Relaxed structures: I41/amd YSi2(001) on Pm-3m BaNbO3(100)

1 cell of YSi2(001) on 1 of BaNbO3(100), with [100] along [010]; the film is strained by +3.4% and +3.4% in the plane and −5.3% along its normal. The learned potential PET-MAD placed the film on the substrate, for up to three pairs of terminations. DFT then relaxed up to 6 Å on each side of the interface, with the rest of the substrate held and the rest of the film rigid, and the same atoms of each slab alone.

The interface (3 Ba, 3 Nb, 9 O, 8 Si and 4 Y atoms), relaxed in r2SCAN+rVV10:
27
Lattice="4.0871 0 0 0 4.0871 0 0 0 38.4" pbc="T T F"
O 2.041 2.039 6.901
Ba 0.006 4.086 6.985
O 0 2.042 8.914
Nb 2.043 2.041 8.914
O 2.045 4.084 8.914
O 2.043 2.043 10.965
Ba 4.085 4.083 10.999
Nb 2.042 2.042 13.037
O 4.086 2.042 12.99
O 2.042 4.086 12.977
O 2.043 2.043 15.007
Ba 4.086 4.086 15.086
O 2.042 4.086 16.833
Nb 2.043 2.043 17.172
O 4.086 2.043 17.162
Si 2.042 4.086 18.845
Y 4.085 2.043 19.693
Si 2.048 0 21.196
Si 0.005 0 22.356
Y 2.049 2.044 23.478
Si 0.002 0.001 24.618
Si 0.011 2.046 25.747
Y 2.051 0.002 26.861
Si 0.004 2.044 28.031
Si 2.045 2.046 29.207
Y 4.085 4.086 30.418
Si 2.038 2.041 31.481

The strained slab of I41/amd YSi2(001) alone (8 Si and 4 Y atoms), relaxed in r2SCAN+rVV10:
12
Lattice="4.0871 0 0 0 4.0871 0 0 0 25.6" pbc="T T F"
Si 2.047 4.086 6.509
Y 0.003 2.043 7.595
Si 2.049 0.001 8.764
Si 0.007 4.086 9.967
Y 2.051 2.044 11.143
Si 0.005 0.001 12.236
Si 0.013 2.047 13.364
Y 2.053 0.002 14.479
Si 0.007 2.044 15.648
Si 2.048 2.046 16.825
Y 0.001 4.086 18.036
Si 2.041 2.041 19.098

The interface (3 Ba, 3 Nb, 9 O, 8 Si and 4 Y atoms), relaxed in r2SCAN+rVV10:
27
Lattice="4.0871 0 0 0 4.0871 0 0 0 40.32" pbc="T T F"
O 0.001 2.045 7.3
O 2.042 4.086 7.299
Nb 2.044 2.044 7.368
O 2.045 2.043 9.305
Ba 4.085 4.085 9.262
O 2.046 0 11.361
O 0.002 2.044 11.362
Nb 2.045 2.043 11.367
Ba 0.003 0.001 13.425
O 2.046 2.044 13.419
O 2.048 0.001 15.435
O 0.003 2.045 15.446
Nb 2.049 2.045 15.496
O 2.042 2.044 17.386
Ba 0.014 0.004 17.624
Si 2.072 0.005 20.498
Y 0.03 2.049 21.65
Si 2.074 0.006 22.757
Si 0.031 0.005 23.881
Y 2.075 2.049 25.045
Si 0.027 0.006 26.156
Si 0.036 2.052 27.285
Y 2.076 0.007 28.399
Si 0.029 2.049 29.569
Si 2.07 2.051 30.745
Y 0.023 0.004 31.956
Si 2.063 2.046 33.019
